Relaxed point defects in GdLuO3 (Pnma)

Each is one defect in a periodic cell, named by the atoms that it adds and removes. Nearby atoms may have rearranged, and its site needn't be the most stable one. Unless it was free, the lattice is the bulk crystal's, which may come from another functional.

One interstitial H atom (Gd8HLu8O24, net moment 1 μB), relaxed in r2SCAN with the lattice free:
41
Lattice="-5.8913 0.0119 -5.674 -0.0074 8.2587 5.6643 11.8205 -16.5115 -11.3529" pbc="T T T"
Gd 6.274 -14.463 -14.309
O 4.315 -11.414 -12.499
Gd 9.169 -14.57 -11.258
Lu 5.845 -8.312 -11.307
O 6.351 -10.318 -10.547
O 7.956 -12.811 -10.379
O 1.714 -7.607 -10.227
O 4.674 -7.546 -9.589
O 10.869 -12.794 -9.416
O 9.303 -10.292 -9.241
Lu 8.819 -8.269 -8.496
Gd 0.293 -6.337 -8.506
Lu -2.867 -4.153 -8.499
Lu 3.023 -4.14 -8.488
O 2.524 -6.185 -7.771
O 6.935 -8.85 -7.454
O 1.327 -3.439 -7.294
O -1.67 -3.421 -6.772
O 9.747 -8.578 -6.549
O 5.5 -6.165 -6.462
H 3.706 -4.306 -6.105
Gd 2.578 -1.969 -5.786
Lu 5.968 -4.167 -5.645
O 0.406 -2.029 -4.919
O -4.24 0.612 -4.482
O -1.275 0.725 -3.965
O 5.073 -4.526 -3.669
O 3.35 -2.057 -3.63
Gd 5.638 -2.236 -2.752
Lu 2.919 -0.032 -2.842
O -3.343 2.084 -2.026
O 0.903 -0.42 -1.881
O -4.615 4.82 -1.676
O 3.838 -0.439 -0.91
O -0.399 2.075 -0.704
Lu 5.824 0.019 -0.022
Lu 0.058 4.105 0.029
Gd -3.233 6.066 -0.022
Gd 3.168 1.843 0.054
O 1.821 3.421 1.162
Gd -0.23 6.083 2.874

One interstitial Co atom (CoGd16Lu16O48, net moment 1 μB), relaxed in r2SCAN with the lattice free:
81
Lattice="0.0757 0.0329 -11.3033 -5.8643 -8.3222 -5.588 -0.0113 16.6852 -0.0483" pbc="T T T"
Lu -5.785 -4.135 -16.867
O -5.348 -1.98 -16.252
O -5.38 6.286 -16.146
Gd -5.446 2.002 -14.218
Co -5.799 -4.133 -14.081
Lu -2.886 -4.108 -14.072
Gd -5.477 -6.669 -13.996
Lu -2.891 4.28 -14.028
O -3.246 10.541 -13.375
O -3.231 2.24 -13.304
O -4.707 -0.236 -13.091
O -4.727 7.979 -13.087
O -4.623 -3.206 -13.004
O -4.592 5.073 -12.95
O -1.659 4.997 -12.351
O -1.717 13.337 -12.435
O -1.806 -0.348 -12.285
O -1.816 8.012 -12.318
Gd -3.199 -1.874 -11.385
Gd -3.199 6.478 -11.403
Lu -5.811 -4.125 -11.294
Lu -5.739 4.215 -11.326
Lu -0.003 12.532 -11.297
Gd -2.532 1.938 -11.189
Gd -2.543 10.269 -11.22
O -5.436 -2.057 -10.516
O -5.424 6.274 -10.484
O -3.924 0.412 -10.287
O -3.926 8.735 -10.306
O -4.073 -4.936 -10.223
O -4.024 3.412 -10.186
O -1.151 11.675 -9.673
O -1.11 3.263 -9.57
O -1.02 0.292 -9.479
O -1.016 8.77 -9.538
O -2.5 -2.178 -9.27
O -2.497 6.207 -9.249
Gd -0.251 6.73 -8.579
Lu -2.852 12.467 -8.595
Gd -5.533 -6.017 -8.479
Gd -5.504 2.317 -8.531
Lu -2.842 4.171 -8.501
Lu -2.95 -0.061 -8.404
Lu -2.992 8.303 -8.409
Gd -0.296 14.747 -8.408
O -3.305 1.991 -7.688
O -3.314 10.355 -7.716
O -4.765 -3.8 -7.461
O -4.701 -0.8 -7.398
O -4.782 4.552 -7.449
O -4.69 7.511 -7.339
O -1.71 13.047 -6.838
O -1.719 -0.747 -6.723
O -1.749 7.591 -6.74
O -2.041 4.437 -6.463
O -0.36 10.46 -6.478
O -0.383 2.043 -6.324
Gd -3.19 -2.251 -5.718
Lu -5.772 0.044 -5.74
Gd -3.255 6.143 -5.721
Lu -5.811 8.334 -5.672
Gd -2.617 2.279 -5.552
Lu -0.006 8.381 -5.648
Gd -2.561 10.574 -5.6
Lu -0.035 -0.014 -5.532
O -3.769 -4.409 -4.803
O -4.066 9.123 -4.581
O -4.088 0.774 -4.546
O -4.113 3.661 -4.477
O -1.126 9.205 -3.981
O -1.105 0.829 -3.873
O -1.034 12.163 -3.87
O -1.042 3.829 -3.808
O -2.501 -1.963 -3.581
O -2.504 6.359 -3.603
Lu -2.856 0.09 -2.866
Lu -2.824 8.412 -2.912
Gd -0.274 6.046 -2.792
Gd -0.312 14.398 -2.789
O -0.37 2.086 -0.754
O -0.394 10.441 -0.837

One interstitial F atom (FGd16Lu16O48, net moment 1 μB), relaxed in r2SCAN with the lattice free:
81
Lattice="0.0829 -0.0152 -11.3174 -5.8309 -8.3049 -5.6269 -0.0417 16.6243 0.0226" pbc="T T T"
O -5.371 -2.098 -16.131
O -5.42 6.223 -16.11
Gd -5.491 -6.468 -14.19
Gd -5.481 1.863 -14.181
Lu -2.912 -4.074 -14.023
Lu -2.93 4.18 -13.991
O -3.236 2.138 -13.266
O -3.283 10.495 -13.316
O -4.659 -0.397 -13.077
O -4.78 7.97 -13.077
O -4.691 4.959 -12.996
O -4.649 -3.335 -12.931
O -1.738 13.356 -12.353
O -1.729 4.94 -12.328
O -1.845 7.955 -12.282
F -1.98 -0.312 -12.104
Gd -3.248 6.428 -11.374
Lu -5.792 -4.222 -11.305
Gd -3.343 -1.983 -11.31
Lu -5.784 4.13 -11.333
Lu -0.034 4.133 -11.216
Gd -2.581 10.156 -11.177
Lu -0.069 12.466 -11.224
Gd -2.576 1.905 -11.085
O -5.449 6.19 -10.554
O -5.469 -2.115 -10.498
O -3.938 0.277 -10.281
O -3.908 8.587 -10.31
O -4.076 -5.003 -10.195
O -4.102 3.339 -10.184
O -1.156 3.286 -9.559
O -1.178 11.571 -9.577
O -1.032 0.31 -9.532
O -1.036 8.617 -9.417
O -2.51 6.097 -9.251
O -2.523 -2.255 -9.223
Gd -5.574 2.275 -8.451
Lu -2.877 4.09 -8.525
Lu -2.902 12.321 -8.493
Gd -5.61 -6.037 -8.439
Lu -2.965 -0.138 -8.384
Gd -0.259 6.438 -8.383
Lu -3.004 8.183 -8.352
Gd -0.299 14.741 -8.388
O -3.343 1.909 -7.757
O -3.421 10.21 -7.616
O -4.781 -3.832 -7.402
O -4.817 4.369 -7.427
O -4.683 -0.875 -7.291
O -4.475 7.189 -7.109
O -1.733 -0.844 -6.714
O -1.699 7.44 -6.724
O -1.934 4.43 -6.601
O -1.947 12.753 -6.588
O -0.393 2.053 -6.485
O -0.416 10.353 -6.44
Gd -3.25 -2.295 -5.717
Lu -5.745 8.291 -5.708
Lu -5.814 -0.045 -5.634
Lu -0.069 0.02 -5.552
Gd -2.711 2.283 -5.631
Gd -3.214 5.997 -5.618
Lu -0.069 8.332 -5.602
Gd -2.63 10.586 -5.5
O -3.993 -4.534 -4.574
O -4.036 3.774 -4.555
O -4.132 0.774 -4.492
O -4.134 9.085 -4.549
O -1.382 1.128 -4.19
O -1.2 9.159 -3.944
O -1.07 3.894 -3.752
O -1.12 12.101 -3.803
O -2.496 -1.945 -3.59
O -2.562 6.351 -3.488
Lu -2.811 0.109 -2.919
Lu -2.912 8.399 -2.846
Gd -0.27 14.271 -2.808
O -0.252 -0.051 -2.669
Gd -0.336 5.994 -2.739
O -0.476 2.074 -0.677
O -0.437 10.377 -0.698

One interstitial S atom (Gd16Lu16O48S), relaxed in r2SCAN with the lattice free:
81
Lattice="0.0767 0.0464 11.3214 5.8666 8.3404 -5.5865 0.0124 16.7185 0.0682" pbc="T T T"
O 4.608 11.93 -3.984
O 4.684 9.075 -3.856
O 4.713 17.443 -3.819
O 5.081 20.623 -3.451
Gd 5.525 14.518 -2.679
Lu 2.971 16.668 -2.721
Lu 3.009 8.381 -2.629
Gd 5.6 22.79 -2.588
O 2.562 18.779 -1.99
O 2.514 10.442 -1.949
O 4.098 15.842 -1.053
O 4.078 7.519 -0.986
O 4.006 12.866 -0.936
O 4.014 21.223 -0.878
O 5.483 10.32 -0.724
O 5.482 18.694 -0.652
Gd 2.638 6.031 -0.027
Lu 5.823 8.273 0.006
Gd 2.607 14.392 -0.024
Lu 5.782 16.638 0.033
Lu 0.095 8.414 0.095
Lu 0.064 16.779 0.114
Gd 3.244 19.02 0.139
Gd 3.286 10.661 0.153
O 0.402 6.357 0.782
O 0.4 14.728 0.845
O 1.868 3.826 0.998
O 1.884 12.187 1.06
O 1.809 17.53 1.109
O 1.783 9.214 1.18
O 4.762 11.758 1.776
O 4.851 8.748 1.889
O 4.865 17.081 1.927
O 4.694 20.115 1.904
O 3.325 6.268 2.115
O 3.371 14.611 2.076
Gd 0.28 2.258 2.712
Lu 2.913 8.383 2.843
Gd 0.359 10.531 2.811
Lu 2.876 16.674 2.76
Lu 2.934 4.193 2.906
Lu 3.046 12.557 2.934
Gd 5.598 14.807 3.012
Gd 5.605 23.167 3.03
O 2.52 18.732 3.549
O 0.803 4.424 3.574
O 2.561 10.483 3.668
O 1.169 7.613 3.947
O 1.198 15.972 3.976
O 1.273 13.118 4.107
O 4.217 13.426 4.538
O 4.204 21.933 4.62
O 4.061 8.144 4.71
O 4.056 16.324 4.695
O 5.557 10.582 4.932
O 5.507 18.91 5.008
Lu 5.888 12.627 5.644
Gd 2.622 14.752 5.607
Gd 3.263 18.313 5.624
Lu 0.113 4.145 5.663
S 3.016 20.928 5.731
Gd 2.687 6.807 5.832
Gd 3.341 10.352 5.841
Lu 0.071 12.472 5.801
Lu 5.872 20.944 5.792
O 0.454 6.189 6.437
O 0.404 14.517 6.516
O 1.902 16.947 6.731
O 1.748 3.152 6.839
O 1.901 8.781 6.757
O 1.744 11.675 6.908
O 3.402 14.614 7.78
O 3.435 6.366 7.898
Gd 0.36 1.934 8.409
Gd 0.363 10.292 8.435
Lu 2.916 12.541 8.515
Lu 3.018 20.9 8.517
O 1.267 4.981 9.542
O 1.1 8.011 9.527
O 1.108 16.35 9.551
O 1.196 13.342 9.666

One interstitial Na atom (Gd16Lu16NaO48, net moment 1 μB), relaxed in r2SCAN with the lattice free:
81
Lattice="-0.009 0.0648 11.275 5.855 8.4153 -5.5948 -0.0324 16.8599 -11.1802" pbc="T T T"
Lu 2.949 21.087 -13.872
Gd 5.251 23.512 -13.647
O 4.066 22.015 -12.241
O 5.444 19.153 -11.956
Gd 3.167 18.745 -11.106
O 1.865 17.342 -9.94
O 4.685 17.811 -9.498
O 4.898 20.875 -9.297
Na 1.919 15.322 -8.779
Gd 5.575 14.503 -8.417
Gd 5.564 23.063 -8.266
Lu 3.288 17.423 -7.916
O 1.215 13.594 -7.355
O 1.064 16.661 -7.358
O 2.367 19.268 -7.407
O 4.183 15.69 -7.013
O 5.039 18.531 -6.696
O 3.989 12.859 -6.569
O 4.109 21.552 -6.508
O 5.521 10.376 -6.214
Lu -0.025 12.773 -5.666
Lu 5.698 16.701 -5.689
Gd 2.682 14.552 -5.631
Lu 0.05 8.554 -5.54
Gd 3.277 10.743 -5.519
Lu 5.81 25.227 -5.491
Lu 0.148 17.048 -5.439
Gd 3.244 19.269 -5.288
O 0.457 14.947 -4.804
O 1.865 12.312 -4.553
O 1.724 9.394 -4.444
O 1.582 18.062 -4.231
O 4.704 11.805 -3.837
O 4.753 17.391 -3.832
O 4.678 20.361 -3.77
O 4.751 8.761 -3.743
O 3.276 6.352 -3.472
O 3.323 14.782 -3.456
Gd 0.339 10.811 -2.927
Lu 2.837 16.939 -2.865
Lu 2.782 8.524 -2.794
Lu 3.045 12.639 -2.72
Gd 5.553 14.992 -2.614
O 2.46 10.576 -1.933
O 2.551 19.045 -1.949
O 1 4.5 -1.826
O 1.178 7.576 -1.694
O 1.216 13.253 -1.56
O 1.145 16.188 -1.645
O 4.249 13.542 -1.175
O 4.046 8.069 -0.967
O 4.002 16.555 -0.98
O 5.417 10.662 -0.781
Gd 2.721 14.882 -0.262
Gd 2.609 6.609 0.017
Lu 0.083 4.159 0.115
Gd 3.266 10.343 0.195
Lu 0.069 12.851 0.276
O 0.348 6.223 0.815
O 1.832 8.757 0.981
O 0.418 14.781 1.01
O 1.873 3.441 1.12
O 1.668 11.711 1.208
O 4.772 12.047 1.743
O 3.539 14.414 1.725
O 4.678 9.184 1.798
O 3.359 6.398 2.116
Gd 0.365 1.881 2.701
Lu 2.907 4.314 2.828
Gd 0.309 10.394 2.779
Lu 2.907 12.581 2.8
Lu 2.989 8.436 2.936
O 2.566 10.547 3.631
O 0.983 8.228 3.821
O 1.24 5.186 3.934
O 4.099 7.654 4.612
Lu 0.012 4.243 5.54
Gd 2.647 6.171 5.649
O 0.458 6.585 6.374
O 1.922 4.078 6.644
Gd 0.278 2.288 8.49

One interstitial N atom (Gd16Lu16NO48, net moment 1 μB), relaxed in r2SCAN with the lattice free:
81
Lattice="0.0659 0.0193 11.3081 5.8736 8.3128 -5.6055 0.0136 16.6352 0.0282" pbc="T T T"
O 4.693 9.134 -3.861
O 4.714 17.424 -3.868
O 4.817 12.13 -3.806
O 4.928 20.505 -3.69
Lu 2.996 16.619 -2.757
Lu 3.009 8.315 -2.734
Gd 5.537 14.363 -2.731
Gd 5.589 22.665 -2.659
O 2.525 10.399 -2.006
O 2.525 18.73 -2.045
O 4.091 7.485 -1.058
O 4.105 15.771 -1.097
O 4.027 12.824 -0.962
O 4.029 21.14 -0.967
O 5.502 10.289 -0.738
O 5.489 18.589 -0.739
Gd 2.617 14.347 -0.053
Gd 2.644 6.028 -0.034
Lu 5.837 8.236 -0.034
Lu 5.837 16.536 -0.036
Lu 0.023 0.052 0.091
Lu 0.08 8.389 0.077
Gd 3.256 10.576 0.106
Lu 5.896 12.442 0.073
Gd 3.255 18.912 0.106
O 0.409 6.346 0.76
O 0.42 14.664 0.817
O 1.886 3.815 1.001
O 1.878 12.112 1.012
O 1.788 9.152 1.145
O 1.795 17.464 1.108
O 4.751 11.66 1.778
O 4.723 19.97 1.798
O 4.856 8.663 1.868
O 4.862 16.975 1.858
O 3.35 6.234 2.054
O 3.369 14.533 2.062
Gd 0.34 2.286 2.727
Gd 0.36 10.581 2.744
Lu 2.886 8.3 2.818
Lu 2.885 16.608 2.757
Lu 3.043 12.488 2.891
Gd 5.58 14.759 2.976
Lu 3.053 20.811 2.958
Gd 5.609 23.076 2.963
O 2.569 10.389 3.605
O 2.569 18.672 3.552
O 0.998 4.462 3.753
O 1.188 7.477 3.917
O 1.124 12.849 3.894
O 1.202 15.838 3.925
O 4.167 13.336 4.542
O 4.281 21.816 4.455
O 4.031 8.037 4.707
O 4.07 16.262 4.656
O 5.505 10.525 4.946
O 5.511 18.836 4.916
Lu 5.882 12.573 5.62
Gd 2.653 14.732 5.614
Gd 3.306 18.351 5.638
Lu 5.843 20.888 5.631
Gd 2.684 6.441 5.673
Gd 3.274 10.185 5.735
Lu 0.086 12.381 5.746
N 2.557 3.945 6.032
O 0.432 6.122 6.449
O 0.429 14.421 6.427
O 1.893 8.668 6.686
O 1.926 16.875 6.658
O 1.737 3.1 6.819
O 1.802 11.611 6.819
O 3.391 14.56 7.741
O 3.431 6.291 7.786
Gd 0.373 10.19 8.386
Gd 0.305 1.861 8.475
Lu 2.97 4.183 8.468
Lu 2.924 12.462 8.464
O 1.233 4.966 9.534
O 1.092 7.987 9.485
O 1.089 16.325 9.516
O 1.259 13.309 9.604

One interstitial B atom (BGd16Lu16O48, net moment 1 μB), relaxed in r2SCAN with the lattice free:
81
Lattice="0.0197 -0.0338 -11.2919 -5.872 8.2773 -5.6111 0.0833 16.6 -11.2426" pbc="T T T"
O -4.596 21.192 -24.203
Gd -2.485 18.524 -22.463
Lu -5.76 20.751 -22.323
O -5.339 22.782 -21.659
O -3.848 16.904 -21.645
O -3.989 19.895 -21.424
O -1.068 17.395 -20.826
O -2.368 14.48 -20.529
Gd -5.469 18.486 -19.763
Lu -2.759 16.583 -19.696
Lu -2.959 20.72 -19.741
Gd -0.16 14.444 -19.525
O -3.218 18.65 -18.986
O -4.618 13.166 -18.757
O -4.727 16.183 -18.766
O -4.684 21.414 -18.617
O -1.477 15.749 -18.161
O -1.628 12.924 -18.043
O -0.322 10.392 -17.447
Lu -5.759 12.423 -17.084
Gd -3.082 14.475 -17.004
Gd -2.489 18.882 -16.881
Lu -5.806 8.318 -16.841
Gd -2.545 10.389 -16.809
Lu -5.552 16.665 -16.768
O -3.382 16.877 -16.392
O -5.324 14.51 -16.274
O -5.414 22.869 -16.051
O -3.901 11.989 -15.957
O -3.965 20.283 -15.801
O -4.106 9.075 -15.702
O -0.949 8.68 -15.076
O -1.066 11.719 -15.062
O -0.833 16.993 -15
O -2.488 6.233 -14.88
O -2.443 14.52 -14.859
Gd -5.486 10.521 -14.184
Lu -2.904 16.695 -14.237
Lu -2.762 4.174 -14.09
Lu -2.887 8.302 -14.09
Lu -2.834 12.481 -14.075
Gd -0.222 6.4 -14.048
B -5.376 16.755 -14.013
Gd -0.276 14.71 -13.926
Gd -5.431 19.16 -13.844
O -3.249 10.377 -13.323
O -3.133 18.736 -13.327
O -4.846 12.704 -13.183
O -4.821 15.66 -13.188
O -4.579 7.53 -12.935
O -1.657 4.997 -12.429
O -1.764 13.208 -12.323
O -1.761 16.175 -12.328
O -1.762 7.977 -12.153
O -0.315 2.109 -12.13
O -0.245 10.391 -11.989
Gd -3.157 6.379 -11.365
Lu -5.844 8.244 -11.277
Lu 0.019 12.482 -11.281
Gd -3.133 14.733 -11.295
Gd -2.558 10.271 -11.241
Lu -5.788 12.437 -11.246
O -5.386 14.465 -10.523
O -3.901 8.764 -10.207
O -4.072 11.657 -10.179
O -1.042 3.753 -9.587
O -1.171 11.657 -9.633
O -2.594 6.174 -9.175
O -0.756 8.225 -9.084
Gd -0.357 5.848 -8.664
Gd -5.463 10.273 -8.594
Lu -2.894 12.442 -8.507
Lu -2.873 8.238 -8.324
O -3.241 10.363 -7.667
O -4.707 7.735 -7.306
O -1.875 4.583 -6.659
O -0.375 1.997 -6.433
O -1.978 7.796 -6.413
Gd -3.292 6.114 -5.708
Lu -0.005 8.292 -5.723
O -1.105 3.423 -3.94

One interstitial Ag atom (AgGd16Lu16O48, net moment 1 μB), relaxed in r2SCAN with the lattice free:
81
Lattice="0.0542 0.0052 11.3982 5.8437 -8.3662 -5.675 0.0321 16.7504 0.0076" pbc="T T T"
O 4.679 -4.545 -3.998
O 4.726 0.89 -3.993
O 4.806 9.319 -3.972
O 4.993 3.877 -3.799
Lu 3.116 8.512 -2.975
Lu 3.05 0.096 -2.846
Gd 5.651 6.092 -2.839
Gd 5.354 -2.274 -2.645
O 2.576 2.146 -2.137
O 2.559 10.499 -2.111
O 4.336 7.597 -1.402
O 4.143 -0.819 -1.178
O 4.043 4.535 -1.162
O 4.032 -3.736 -1.098
O 5.46 -6.333 -0.866
Gd 2.702 6.232 -0.89
O 5.475 1.995 -0.781
Gd 2.602 -2.244 -0.129
Lu 0.079 0.154 0.009
Gd 3.215 2.396 -0.002
Gd 3.26 10.727 0.034
Lu 0.159 8.501 0.06
O 0.363 14.799 0.65
O 0.061 6.419 0.791
O 1.941 12.325 0.901
O 1.89 0.825 1.021
O 1.796 3.751 1.115
O 1.826 9.383 1.217
O 4.689 -4.995 1.664
O 4.719 3.396 1.716
Ag 2.134 6.296 1.729
O 4.948 8.708 1.796
O 4.966 0.29 1.859
O 3.396 -2.07 1.957
Lu 2.943 0.023 2.733
Gd 0.374 2.41 2.651
Lu 3.046 -4.106 2.82
Gd 5.614 -1.856 2.844
Gd 0.421 10.664 2.774
Lu 3.076 8.565 2.929
Lu 3.146 4.076 3.053
O 3.808 6.205 3.305
O 2.549 2.028 3.574
O 2.662 10.571 3.636
O 1.028 4.547 3.748
O 1.126 12.888 3.796
O 1.318 -0.845 3.871
O 1.247 7.613 3.871
O 4.173 -3.27 4.457
O 4.138 -0.295 4.627
O 5.617 2.188 4.845
O 5.561 -6.069 4.885
O 3.966 8.331 4.932
O 3.684 4.296 5.18
Lu 0.069 0.003 5.471
Gd 2.795 6.454 5.485
Lu 5.879 -4.014 5.605
Gd 2.784 -1.813 5.612
Lu 5.842 4.245 5.603
Lu 0.056 8.324 5.576
Gd 3.343 1.925 5.658
Lu 0.135 4.096 5.706
Lu 0.102 12.516 5.673
Gd 3.371 10.445 5.775
O 0.505 14.574 6.251
O 0.565 6.168 6.386
O 1.967 0.308 6.635
O 1.865 8.944 6.754
O 1.772 11.785 6.824
O 1.698 3.162 6.852
O 3.212 -2.05 7.847
O 3.389 6.312 7.78
Lu 3.003 4.113 8.256
Gd 0.427 10.307 8.327
Gd 0.395 1.974 8.418
Gd 0.068 14.97 8.373
Lu 2.888 12.566 8.48
O 1.148 -0.249 9.525
O 1.229 4.919 9.461
O 1.31 7.87 9.609
O 1.157 13.373 9.587

One interstitial Al atom (AlGd16Lu16O48, net moment 1 μB), relaxed in r2SCAN with the lattice free:
81
Lattice="-0.0606 0.1043 11.431 5.8641 8.231 -5.6717 -0.0543 16.5448 -11.2784" pbc="T T T"
Gd 5.541 22.554 -13.872
O 4.004 21.332 -12.236
O 5.378 18.574 -11.851
Lu -0.022 16.57 -11.239
Gd 3.124 18.554 -11.228
Lu 5.736 24.684 -11.178
Lu 5.701 20.672 -11.056
O 2.045 16.816 -10.428
O 4.864 16.774 -9.552
O 3.341 14.313 -9.196
O 4.661 19.837 -9.054
Gd 5.553 14.745 -8.411
Lu 2.924 16.653 -8.358
Gd 5.498 23.011 -8.244
O 1.883 18.622 -8.088
O 1.071 12.856 -7.166
O 1.253 15.798 -7.154
Al 4.562 19.12 -7.212
O 4.171 15.626 -6.751
O 3.849 20.738 -6.583
O 3.838 12.641 -6.503
O 5.528 10.347 -6.426
Gd 2.556 14.377 -5.78
Gd 2.15 18.897 -5.8
Gd 3.248 10.464 -5.593
Lu 5.704 16.779 -5.646
O 1.885 8.823 -4.716
O 0.346 14.446 -4.702
O 1.706 11.754 -4.406
O 1.649 17.258 -4.447
O 4.72 9.074 -4.04
O 3.344 6.178 -3.726
O 4.803 12.313 -3.713
O 3.209 14.607 -3.574
O 5.089 16.969 -3.52
O 4.812 20.552 -3.417
Gd 0.649 10.002 -3.181
Lu 3.076 8.161 -2.964
Lu 2.888 4.203 -2.754
Gd 5.472 14.553 -2.839
Lu 2.973 16.687 -2.831
Lu 2.721 12.648 -2.691
Gd 5.548 10.575 -2.622
O 2.999 10.399 -2.235
O 1.156 8.023 -1.852
O 2.565 18.74 -1.947
O 1.138 5.059 -1.695
O 1.051 16.315 -1.687
O 1.101 13.469 -1.428
O 4.206 7.565 -1.238
O 4.062 15.867 -1.096
O 0.411 10.757 -0.952
O 3.749 12.857 -0.78
O 5.511 10.32 -0.412
Gd 2.527 6.37 -0.074
Lu 0 4.256 -0.025
Gd 2.941 10.523 0.035
Gd 2.52 14.739 0.102
Lu -0.057 12.624 0.322
Lu 5.556 12.568 0.3
O 1.945 3.745 0.778
O 0.355 6.36 0.754
O 2.023 8.683 0.881
O 0.32 14.64 1.057
O 1.554 11.723 1.409
O 4.505 11.563 1.901
O 4.85 8.551 2.026
O 3.259 6.172 2.106
Lu 2.664 4.203 2.687
Lu 2.84 8.292 2.884
Lu 2.878 12.419 2.98
Gd 0.125 10.635 3.057
O 2.356 10.268 3.779
O 1.223 7.443 4.071
O 1.042 4.59 4.158
O 4.11 7.465 4.646
Gd 2.493 6.131 5.563
Lu -0.052 8.28 5.647
O 0.343 6.301 6.546
O 1.525 3.701 7.052
Gd 0.284 1.972 8.501

One interstitial Cl atom (ClGd16Lu16O48, net moment 1 μB), relaxed in r2SCAN with the lattice free:
81
Lattice="0.1025 -0.0083 11.3328 5.7978 8.3878 -5.6201 -0.0641 16.8134 -0.0125" pbc="T T T"
O 4.545 17.291 -4.077
O 4.648 11.702 -3.98
O 4.624 20.147 -3.974
O 4.885 8.627 -3.798
Lu 2.948 20.889 -2.879
Lu 3.001 12.564 -2.838
Gd 5.533 14.798 -2.807
Gd 5.44 23.284 -2.788
O 2.515 10.475 -2.176
O 2.397 18.865 -2.144
O 4.07 21.813 -1.26
O 4.133 13.475 -1.219
O 3.897 8.029 -1.136
O 3.934 16.449 -1.067
O 5.365 18.998 -0.867
O 5.404 10.589 -0.797
Gd 2.433 6.387 -0.716
Gd 2.562 14.88 -0.163
Lu 5.802 12.632 -0.126
Lu 5.745 21.025 -0.148
Lu 0.078 4.05 -0.005
Lu 5.829 8.411 0.046
Gd 3.124 10.192 -0.033
Lu 0.032 12.49 -0.001
Gd 3.15 18.575 -0.027
O 0.367 6.153 0.615
O 0.29 14.548 0.683
O 1.777 17.046 0.897
O 1.799 11.769 1.017
O 1.751 3.179 1.125
O 1.701 8.877 1.053
O 4.596 9.245 1.701
O 4.6 17.596 1.654
Cl 3.217 6.274 1.774
O 4.894 12.313 1.835
O 4.809 20.635 1.815
O 3.321 14.675 1.956
Gd 0.294 10.25 2.579
Gd 0.34 1.813 2.696
Lu 2.852 12.601 2.697
Gd 5.516 14.472 2.818
Lu 2.952 16.705 2.795
Lu 2.861 20.699 2.832
Gd 5.722 22.786 2.855
Lu 2.999 8.561 3.053
O 2.466 10.588 3.543
O 0.899 8.105 3.609
O 2.507 18.766 3.617
O 1.277 4.975 3.846
O 1.196 13.437 3.849
O 1.001 16.43 3.79
O 4.349 7.18 4.171
O 4.096 15.878 4.434
O 4.042 12.904 4.611
O 3.984 21.169 4.658
O 5.434 10.302 4.776
O 5.485 18.727 4.859
Lu 5.744 8.236 5.525
O 3.062 8.369 5.496
Lu 5.803 16.672 5.543
Gd 2.756 5.996 5.585
Lu 0.117 8.49 5.618
Gd 3.216 10.783 5.639
Gd 2.653 14.454 5.554
Gd 3.278 18.958 5.756
O 0.518 6.428 6.325
O 0.425 14.816 6.334
O 1.918 3.745 6.636
O 1.896 12.359 6.612
O 1.592 9.525 6.825
O 1.661 17.617 6.771
O 3.394 14.673 7.691
O 3.328 6.236 7.785
Gd 0.376 2.246 8.25
Lu 2.927 8.458 8.176
Gd 0.34 10.656 8.355
Lu 2.873 16.766 8.385
O 1.177 7.681 9.356
O 1.239 4.687 9.508
O 1.195 12.919 9.494
O 1.249 15.914 9.546
